Relaxed crystal structures

Ta8Ir (I4/mmm), relaxed in r2SCAN:
{"group": "I4/mmm", "cell": {"a": 9.728, "c": 3.323}, "sites": [["Ta", "8h", 0.3354, 0.3354, 0], ["Ta", "8i", 0.3326, 0, 0], ["Ir", "2a", 0, 0, 0]]}
